Relaxed surfaces of Al3Si (Pm-3m)

Miller indices refer to the conventional cell with roughly a = 4.0 Å. A slab's termination, or an adsorbate's site, needn't be the most stable one. Unless it was free, the lattice is the bulk crystal's, which may come from another functional.

A (111) slab with CH3 added as an adsorbate (Al36CH3Si12), relaxed in r2SCAN with the first 24 atoms held:
52
Lattice="8.3634 4.8286 0 0 9.6572 0 0 0 20.7487" pbc="T T F"
Al 1.383 2.42 5.642
Al 4.192 2.42 5.642
Al 0 4.816 5.642
Al 5.576 4.816 5.642
Al 1.405 7.249 5.642
Al 4.171 7.249 5.642
Al 6.98 7.249 5.642
Al 2.788 9.645 5.642
Al 6.959 12.078 5.642
Si 0 0 5.79
Si 2.788 4.829 5.79
Si 5.576 9.657 5.79
Al 1.398 0.807 7.985
Si 0 3.219 8.002
Al 2.788 3.214 7.985
Si 5.576 3.219 8.002
Al 1.39 5.636 7.985
Al 4.186 5.636 7.985
Al 6.965 5.636 7.985
Al 0 8.043 7.985
Si 2.788 8.048 8.002
Al 5.576 8.043 7.985
Al 4.178 10.464 7.985
Al 6.974 10.464 7.985
Si 2.789 1.611 10.135
Al 0.001 1.622 10.232
Al 1.406 4.048 10.25
Al 6.985 4.035 10.206
Si 0.008 6.426 10.199
Si 5.569 6.454 10.201
Al 1.405 8.845 10.232
Al 4.208 8.852 10.249
Al 4.169 3.986 10.285
Al 2.811 6.435 10.264
Al 6.979 8.874 10.266
Al 5.537 11.275 10.287
Si 0.068 0.039 12.395
Al 1.512 2.439 12.544
Si 2.838 4.838 12.461
Al 5.661 4.896 12.537
Al 2.861 9.734 12.541
Si 5.608 9.697 12.466
Al 7.085 12.112 12.53
Al 0.071 4.874 12.645
Al 4.266 7.28 12.644
Al 1.491 7.276 12.658
Al 7.055 7.296 12.658
Al 4.278 12.104 13.229
C 4.376 12.17 15.212
H 4.232 3.536 15.568
H 5.347 11.819 15.568
H 3.6 11.541 15.657

A (111) slab with CH3 added as an adsorbate (Al36CH3Si12), relaxed in r2SCAN with the first 24 atoms held:
52
Lattice="8.3634 4.8286 0 0 9.6572 0 0 0 20.7487" pbc="T T F"
Al 1.383 2.42 5.642
Al 4.192 2.42 5.642
Al 0 4.816 5.642
Al 5.576 4.816 5.642
Al 1.405 7.249 5.642
Al 4.171 7.249 5.642
Al 6.98 7.249 5.642
Al 2.788 9.645 5.642
Al 6.959 12.078 5.642
Si 0 0 5.79
Si 2.788 4.829 5.79
Si 5.576 9.657 5.79
Al 1.398 0.807 7.985
Si 0 3.219 8.002
Al 2.788 3.214 7.985
Si 5.576 3.219 8.002
Al 1.39 5.636 7.985
Al 4.186 5.636 7.985
Al 6.965 5.636 7.985
Al 0 8.043 7.985
Si 2.788 8.048 8.002
Al 5.576 8.043 7.985
Al 4.178 10.464 7.985
Al 6.974 10.464 7.985
Al 0.001 1.594 10.23
Si 2.788 1.609 10.244
Al 6.983 4.032 10.23
Si 0 6.438 10.244
Si 5.576 6.438 10.244
Al 1.38 8.86 10.23
Al 1.389 4.038 10.25
Al 4.172 4.013 10.25
Al 2.802 6.435 10.25
Al 4.191 8.842 10.251
Al 6.974 8.865 10.251
Al 5.562 11.264 10.251
Si 2.788 4.829 12.445
Si 5.576 9.657 12.446
Al 1.407 2.409 12.586
Al 5.574 4.843 12.586
Al 1.382 7.234 12.586
Al 4.183 7.243 12.647
Al 6.957 7.234 12.587
Al 2.786 9.672 12.587
Al 8.362 9.658 12.647
Al 4.181 12.07 12.647
Al 6.983 12.065 12.587
Si 0 0 12.987
C 0 0 14.919
H 0.041 1.022 15.301
H 7.458 4.353 15.301
H 0.864 9.111 15.301
